Relaxed structures from a DFT study of the reaction O-Mo(NtBu)2(NMe2)* + H2O + H2O → O-Mo(NtBu)2(OH)* + HNMe2 + H2O (co-reactant's ligand exchange; following O-H* + Mo(NtBu)2(NMe2)2 → O-Mo(NtBu)2(NMe2)* + HNMe2; the grafted Mo is bonded to one O of the surface) on α-cristobalite SiO2(101) with 4.9 single silanols per nm²

They can include metastable forms and reference structures, such as a clean host or a free molecule. Learned potentials proposed many of the starting structures, and made any amorphous part.

A slab (C8H34MoN2O65Si32), relaxed in r2SCAN+rVV10 with the first 40 atoms held:
142
Lattice="12.8567 0 0 -2.0524 12.6918 0 0 0 27.5" pbc="T T F"
H 7.08 2.814 6
H 3.353 5.987 6
H -0.375 9.16 6
H 8.755 12.333 6
H 1.73 0.184 6.474
H 10.859 3.357 6.474
H 7.132 6.53 6.474
H 3.405 9.703 6.474
O 5.86 1.102 7.332
O 2.133 4.275 7.332
O 11.262 7.448 7.332
O 7.535 10.621 7.332
Si 6.589 2.542 7.355
Si 2.862 5.715 7.355
Si -0.866 8.888 7.355
Si 8.264 12.061 7.355
Si 2.254 0.295 7.843
O 9.267 0.518 7.773
Si 11.383 3.467 7.843
O 5.539 3.691 7.773
Si 7.656 6.64 7.843
O 1.812 6.864 7.773
Si 3.929 9.813 7.843
O 10.941 10.037 7.773
O 0 2.816 7.898
O 9.129 5.989 7.898
O 5.402 9.162 7.898
O 1.675 12.335 7.898
Si 5.232 0.017 8.345
O 2.383 1.84 8.29
Si 1.505 3.19 8.345
O 11.512 5.013 8.29
Si 10.634 6.363 8.345
O 7.785 8.186 8.29
Si 6.907 9.536 8.345
O 4.058 11.358 8.29
O 7.806 2.577 8.414
O 4.078 5.75 8.414
O 0.351 8.923 8.414
O 9.481 12.096 8.414
Si 9.101 1.719 8.847
Si 5.382 4.896 8.844
O 10.409 2.67 8.865
O 6.682 5.851 8.863
Si 1.649 8.066 8.859
O 2.954 9.017 8.864
Si 10.773 11.238 8.853
O -0.773 12.185 8.867
O 5.256 0.628 9.843
O 10.688 7.008 9.819
O 6.94 10.176 9.822
O 1.556 3.774 9.852
O 8.857 1.152 10.336
O 5.215 4.323 10.342
O 10.509 10.688 10.348
O 1.453 7.509 10.366
O 9.299 5.257 11.187
O 5.485 8.488 11.207
O 1.789 11.617 11.241
Si 4.63 0.34 11.303
O 0.136 2.058 11.258
Si 0.913 3.475 11.302
Si 10.039 6.696 11.255
Si 6.28 9.899 11.261
O -0.111 4.678 11.642
O 8.977 7.856 11.611
O 5.266 11.095 11.626
O 3.625 1.551 11.685
Si 9.406 1.308 11.848
O 10.867 0.64 11.949
Si 5.73 4.542 11.859
Si 1.93 7.675 11.908
Si 11.034 10.805 11.873
O -0.348 10.163 11.952
O 7.199 3.925 12.097
O 3.417 7.078 12.107
O 9.566 2.863 12.27
Si 8.755 4.254 12.344
O 5.82 6.102 12.259
Si 1.158 10.603 12.347
O 5.792 0.348 12.429
Si 12.374 1.041 12.37
O 11.201 6.704 12.379
Si 4.959 7.465 12.354
O 2.006 9.224 12.364
O 7.448 9.873 12.379
O -1.7 12.34 12.38
O 2.061 3.475 12.453
Si 8.746 8.989 12.744
O 8.378 0.553 12.834
Si 3.451 2.723 12.785
O 4.69 3.753 12.805
Si -0.35 5.824 12.76
O 0.919 6.822 12.845
O 10.032 9.967 12.835
Si 5.085 12.211 12.79
O 12.435 1.784 13.805
O 8.975 4.975 13.794
O 5.138 8.168 13.814
O 1.227 11.374 13.752
H 9.879 4.935 14.138
O -0.709 5.101 14.178
H 6.043 8.21 14.153
O 8.397 8.26 14.16
O 4.974 11.51 14.245
O 3.339 2.113 14.301
H -0.446 4.174 14.258
H 8.677 7.341 14.251
H 4.698 10.587 14.253
H 0.086 1.315 14.513
H 4.174 1.878 14.72
H 11.447 8.438 14.657
H 1.853 1.511 15.418
Mo 0.419 11.881 15.418
O 1.287 0.726 15.505
H 0.092 8 15.487
C -0.968 8.217 15.63
H 9.737 9.927 15.823
N -0.566 10.563 15.948
H 11.409 7.328 16.043
H 6.309 0.365 16.474
N 1.751 12.196 16.494
C -1.154 9.408 16.577
H 3.892 10.591 16.551
C 10.214 9.71 16.778
H 9.717 8.846 17.223
C 5.789 0.475 17.427
H 10.088 10.569 17.439
H 5.315 1.457 17.469
C 3.361 10.688 17.498
H 2.618 9.893 17.568
C 2.686 12.06 17.584
H 0.585 8.947 17.787
C -0.481 9.137 17.922
H 6.523 0.412 18.232
H 4.078 10.571 18.312
H -0.931 8.261 18.394
H -0.605 9.992 18.588
C 1.939 12.213 18.91
H 3.486 0.487 18.954
H 1.192 11.426 19.017
H 2.639 12.147 19.746

A slab (C8H34MoN2O65Si32), relaxed in r2SCAN+rVV10 with the first 40 atoms held:
142
Lattice="12.8567 0 0 -2.0524 12.6918 0 0 0 27.5" pbc="T T F"
H 7.08 2.814 6
H 3.353 5.987 6
H -0.375 9.16 6
H 8.755 12.333 6
H 1.73 0.184 6.474
H 10.859 3.357 6.474
H 7.132 6.53 6.474
H 3.405 9.703 6.474
O 5.86 1.102 7.332
O 2.133 4.275 7.332
O 11.262 7.448 7.332
O 7.535 10.621 7.332
Si 6.589 2.542 7.355
Si 2.862 5.715 7.355
Si -0.866 8.888 7.355
Si 8.264 12.061 7.355
Si 2.254 0.295 7.843
O 9.267 0.518 7.773
Si 11.383 3.467 7.843
O 5.539 3.691 7.773
Si 7.656 6.64 7.843
O 1.812 6.864 7.773
Si 3.929 9.813 7.843
O 10.941 10.037 7.773
O 0 2.816 7.898
O 9.129 5.989 7.898
O 5.402 9.162 7.898
O 1.675 12.335 7.898
Si 5.232 0.017 8.345
O 2.383 1.84 8.29
Si 1.505 3.19 8.345
O 11.512 5.013 8.29
Si 10.634 6.363 8.345
O 7.785 8.186 8.29
Si 6.907 9.536 8.345
O 4.058 11.358 8.29
O 7.806 2.577 8.414
O 4.078 5.75 8.414
O 0.351 8.923 8.414
O 9.481 12.096 8.414
Si 9.102 1.719 8.847
Si 5.382 4.895 8.845
O 10.409 2.67 8.865
O 6.682 5.851 8.863
Si 1.649 8.066 8.858
O 2.954 9.017 8.864
Si 10.774 11.238 8.852
O -0.773 12.187 8.866
O 5.256 0.636 9.839
O 10.684 7.007 9.821
O 6.937 10.174 9.824
O 1.556 3.778 9.85
O 8.86 1.15 10.335
O 5.213 4.32 10.343
O 10.521 10.679 10.346
O 1.451 7.507 10.364
O 9.296 5.264 11.194
O 5.495 8.485 11.221
O 1.795 11.616 11.223
Si 4.63 0.343 11.298
O 0.13 2.073 11.265
Si 0.915 3.487 11.301
Si 10.038 6.701 11.26
Si 6.283 9.9 11.267
O -0.107 4.692 11.639
O 8.981 7.864 11.622
O 5.265 11.095 11.628
O 3.618 1.545 11.689
Si 9.41 1.31 11.846
O 10.871 0.64 11.949
Si 5.729 4.531 11.861
Si 1.937 7.674 11.903
Si 11.045 10.806 11.87
O -0.335 10.169 11.965
O 7.2 3.917 12.093
O 3.419 7.069 12.098
O 9.572 2.865 12.264
Si 8.754 4.252 12.345
O 5.819 6.091 12.262
Si 1.177 10.605 12.337
O 5.792 0.349 12.422
Si 12.379 1.041 12.365
O 2.065 3.487 12.447
O 11.201 6.71 12.384
Si 4.96 7.456 12.359
O 2.022 9.224 12.354
O 7.454 9.884 12.38
O -1.688 12.346 12.36
O 8.381 0.556 12.832
Si 3.443 2.718 12.789
O 4.693 3.737 12.809
Si -0.348 5.833 12.761
O 0.92 6.834 12.848
Si 8.753 9.003 12.751
O 10.039 9.98 12.834
Si 5.087 12.217 12.787
O 1.279 11.38 13.739
O 12.451 1.766 13.811
O 8.969 4.965 13.799
O 5.122 8.148 13.825
H 9.873 4.929 14.144
O -0.7 5.109 14.18
H 6.024 8.225 14.163
O 8.405 8.287 14.174
O 4.985 11.529 14.249
O 3.294 2.113 14.302
H -0.423 4.187 14.266
H 8.682 7.368 14.272
H 4.603 10.646 14.284
H 0.052 1.254 14.517
H 4.101 1.807 14.733
H -0.46 8.174 14.856
H 10.778 8.762 15.268
H 1.791 1.444 15.421
Mo 0.539 11.886 15.434
O 1.282 0.622 15.523
C -1.168 8.321 15.673
H 11.454 7.347 16.107
N -0.242 10.489 16.086
N 1.884 12.4 16.417
H 1.449 8.458 16.511
H 6.187 1.102 16.576
H 4.351 11.32 16.619
C -0.559 9.241 16.737
C 0.718 8.618 17.305
H 10.388 9.982 17.442
C 5.594 1.068 17.491
H 4.91 1.919 17.505
H 3.187 10.316 17.507
C 3.732 11.26 17.514
C 2.761 12.442 17.564
H 0.488 7.655 17.764
C 11.287 9.521 17.852
H 1.159 9.267 18.063
H 6.272 1.156 18.343
H 11.009 8.587 18.343
H 4.385 11.279 18.39
H -1.141 10.194 18.596
C 1.912 12.394 18.837
H 3.261 0.536 18.859
H 1.343 11.464 18.878
H 2.552 12.451 19.721

A slab (C8H34MoN2O65Si32), relaxed in r2SCAN+rVV10 with the first 40 atoms held:
142
Lattice="12.8567 0 0 -2.0524 12.6918 0 0 0 27.5" pbc="T T F"
H 7.08 2.814 6
H 3.353 5.987 6
H -0.375 9.16 6
H 8.755 12.333 6
H 1.73 0.184 6.474
H 10.859 3.357 6.474
H 7.132 6.53 6.474
H 3.405 9.703 6.474
O 5.86 1.102 7.332
O 2.133 4.275 7.332
O 11.262 7.448 7.332
O 7.535 10.621 7.332
Si 6.589 2.542 7.355
Si 2.862 5.715 7.355
Si -0.866 8.888 7.355
Si 8.264 12.061 7.355
Si 2.254 0.294 7.843
O 9.266 0.518 7.774
Si 11.383 3.467 7.843
O 5.539 3.691 7.774
Si 7.656 6.64 7.843
O 1.812 6.864 7.774
Si 3.929 9.813 7.843
O 10.942 10.037 7.774
O 0 2.816 7.898
O 9.129 5.989 7.898
O 5.402 9.162 7.898
O 1.675 12.335 7.898
Si 5.232 0.017 8.345
O 2.383 1.84 8.29
Si 1.505 3.19 8.345
O 11.512 5.013 8.29
Si 10.634 6.363 8.345
O 7.785 8.186 8.29
Si 6.907 9.536 8.345
O 4.058 11.358 8.29
O 7.806 2.577 8.414
O 4.078 5.75 8.414
O 0.351 8.923 8.414
O 9.48 12.096 8.414
Si 9.103 1.72 8.849
Si 10.773 11.239 8.849
O 10.408 2.672 8.865
Si 5.379 4.892 8.854
O 6.681 5.848 8.864
Si 1.65 8.067 8.856
O 2.956 9.016 8.864
O -0.773 12.185 8.868
O 5.268 0.649 9.832
O 1.548 3.802 9.835
O 10.681 6.998 9.826
O 6.941 10.163 9.829
O 8.884 1.148 10.341
O 10.504 10.681 10.341
O 5.198 4.326 10.356
O 1.45 7.52 10.367
O 0.121 2.09 11.237
O 9.268 5.272 11.205
O 5.528 8.453 11.236
O 1.81 11.602 11.165
Si 4.628 0.34 11.282
Si 0.91 3.504 11.284
Si 10.031 6.699 11.265
Si 6.295 9.88 11.275
O -0.116 4.705 11.629
O 8.992 7.879 11.627
O 5.266 11.065 11.635
O 3.6 1.523 11.674
Si 9.409 1.315 11.862
Si 5.691 4.501 11.889
Si 1.927 7.69 11.906
O -0.339 10.179 11.936
Si 11.042 10.822 11.856
O 10.878 0.673 12.013
O 7.176 3.91 12.106
O 3.41 7.094 12.112
O 9.548 2.872 12.28
O 5.774 6.057 12.317
Si 1.173 10.625 12.295
O -1.681 12.362 12.337
O 5.786 0.328 12.41
Si 12.405 1.069 12.366
O 2.071 3.51 12.407
Si 8.726 4.258 12.355
O 11.187 6.7 12.398
Si 4.956 7.447 12.378
O 2.006 9.24 12.37
O 7.466 9.885 12.392
O 8.373 0.542 12.827
Si 3.4 2.675 12.799
O 4.676 3.672 12.832
Si -0.35 5.834 12.762
O 0.906 6.852 12.845
Si 8.772 9.012 12.762
O 10.052 10.002 12.844
Si 5.079 12.199 12.782
O 1.253 11.465 13.665
O 12.554 1.808 13.8
O 8.946 4.974 13.809
O 5.123 8.165 13.835
H 9.849 4.924 14.153
O -0.677 5.109 14.186
H 6.024 8.207 14.182
O 8.45 8.296 14.19
H 4.71 10.576 14.249
O 4.961 11.506 14.243
O 3.104 2.048 14.262
H -0.367 4.199 14.279
H 8.707 7.369 14.271
H 0.201 1.321 14.488
H 3.782 1.615 14.798
H -1.012 8.249 14.817
H 1.501 8.156 15.113
Mo 0.494 11.81 15.383
O 0.878 0.108 15.551
H -1.935 12.236 15.726
C -1.126 8.24 15.903
H 6.281 0.809 16.033
N 0.162 10.254 16.041
H 11.653 7.202 16.234
C 1.37 8.171 16.195
H 10.807 8.764 16.154
N 1.728 12.65 16.298
H 1.315 7.139 16.547
H 2.239 8.652 16.646
C 0.083 8.913 16.566
H 3.894 11.094 16.668
H 5.294 2.081 16.79
C 5.779 1.116 16.951
C 4.749 0.06 17.369
C 3.384 11.403 17.581
H 6.532 1.238 17.733
H 2.648 10.644 17.851
C -0.098 8.974 18.084
H -1 9.532 18.341
H 4.12 11.475 18.384
H 3.495 1.441 18.475
H -0.189 7.964 18.487
C 4.015 0.496 18.64
H 0.757 9.46 18.555
H 1.227 12.434 18.928
H 4.724 0.624 19.46

A slab (C8H34MoN2O65Si32), relaxed in r2SCAN+rVV10 with the first 40 atoms held:
142
Lattice="12.8567 0 0 -2.0524 12.6918 0 0 0 27.5" pbc="T T F"
H 7.08 2.814 6
H 3.353 5.987 6
H -0.375 9.16 6
H 8.755 12.333 6
H 1.73 0.184 6.474
H 10.859 3.357 6.474
H 7.132 6.53 6.474
H 3.405 9.703 6.474
O 5.86 1.102 7.332
O 2.133 4.275 7.332
O 11.262 7.448 7.332
O 7.535 10.621 7.332
Si 6.589 2.542 7.355
Si 2.862 5.715 7.355
Si -0.866 8.888 7.355
Si 8.264 12.061 7.355
Si 2.254 0.294 7.843
O 9.266 0.518 7.774
Si 11.383 3.467 7.843
O 5.539 3.691 7.774
Si 7.656 6.64 7.843
O 1.812 6.864 7.774
Si 3.929 9.813 7.843
O 10.942 10.037 7.774
O 0 2.816 7.898
O 9.129 5.989 7.898
O 5.402 9.162 7.898
O 1.675 12.335 7.898
Si 5.232 0.017 8.345
O 2.383 1.84 8.29
Si 1.505 3.19 8.345
O 11.512 5.013 8.29
Si 10.634 6.363 8.345
O 7.785 8.186 8.29
Si 6.907 9.536 8.345
O 4.058 11.358 8.29
O 7.806 2.577 8.414
O 4.078 5.75 8.414
O 0.351 8.923 8.414
O 9.48 12.096 8.414
Si 5.372 4.892 8.849
Si 1.652 8.066 8.85
Si 10.777 11.239 8.846
Si 9.106 1.72 8.856
O 10.408 2.676 8.864
O 6.682 5.841 8.867
O 2.955 9.02 8.864
O -0.774 12.188 8.866
O 5.258 0.656 9.831
O 1.515 3.836 9.82
O 10.678 6.968 9.841
O 6.964 10.153 9.833
O 5.12 4.334 10.342
O 1.47 7.494 10.349
O 10.545 10.659 10.335
O 8.93 1.157 10.36
O 5.57 8.403 11.213
O 1.814 11.627 11.2
Si 4.643 0.357 11.294
O 0.161 2.108 11.254
Si 0.907 3.546 11.282
O 9.265 5.275 11.281
Si 10.057 6.686 11.3
Si 6.315 9.842 11.271
O 9.027 7.883 11.65
O 5.271 11.014 11.627
O 3.623 1.533 11.716
O -0.134 4.72 11.673
Si -1.749 10.826 11.84
Si 9.434 1.311 11.894
O 7.153 3.81 11.92
Si 5.681 4.46 11.851
Si 1.98 7.677 11.873
O -0.283 10.165 11.954
O 10.919 0.712 12.083
O 3.453 7.042 12.072
O 5.834 6.011 12.313
Si 4.996 7.393 12.348
O 2.108 9.234 12.291
Si 1.235 10.595 12.307
O -1.617 12.374 12.27
O 5.826 0.318 12.394
Si 12.465 1.07 12.377
O 9.517 2.86 12.356
O 2.106 3.581 12.355
Si 8.654 4.22 12.355
O 11.213 6.703 12.429
O 7.469 9.835 12.409
O 8.412 0.473 12.823
Si 3.386 2.708 12.812
Si -0.299 5.869 12.807
O 0.944 6.901 12.831
Si 8.826 9.039 12.761
O 10.098 10.03 12.831
Si 5.097 12.158 12.765
O 4.691 3.672 12.852
O 1.327 11.32 13.738
O -0.23 1.735 13.85
O 5.142 8.118 13.809
O 8.73 4.843 13.854
H 8.339 5.711 13.989
H 0.66 1.765 14.226
H 6.032 8.183 14.172
O 8.546 8.354 14.222
H 4.697 10.518 14.199
O 4.952 11.448 14.218
O 2.979 2.14 14.264
O -0.406 5.244 14.294
H 12.084 4.359 14.381
H 3.57 1.562 14.807
H 9.313 8.135 14.755
H 6.881 1.243 15.014
H 5.73 2.592 15.06
H 2.811 8.084 15.057
Mo 1.428 11.655 15.609
C 6.335 1.919 15.67
H 1.231 7.815 15.813
N 4.435 0.418 15.92
C 2.301 7.906 16.004
H 7.063 2.519 16.219
H 4.605 9.408 16.277
O -0.288 12.04 16.342
H 2.66 6.96 16.414
N 2.058 10.262 16.408
C 5.466 1.131 16.656
H -0.791 11.306 16.707
H 4.767 12.147 16.771
H 4.116 2.791 17.031
C 2.588 9.048 16.986
C 4.094 9.185 17.214
C 6.327 0.152 17.449
C 4.743 2.101 17.599
H 4.489 8.246 17.605
H 4.311 9.981 17.926
H 7.089 0.696 18.011
H 5.474 2.679 18.168
H 0.793 8.71 18.157
H 3.658 12.281 18.152
H 4.107 1.553 18.297
C 1.867 8.81 18.316
H 2.234 7.891 18.775
H 2.044 9.64 19.002
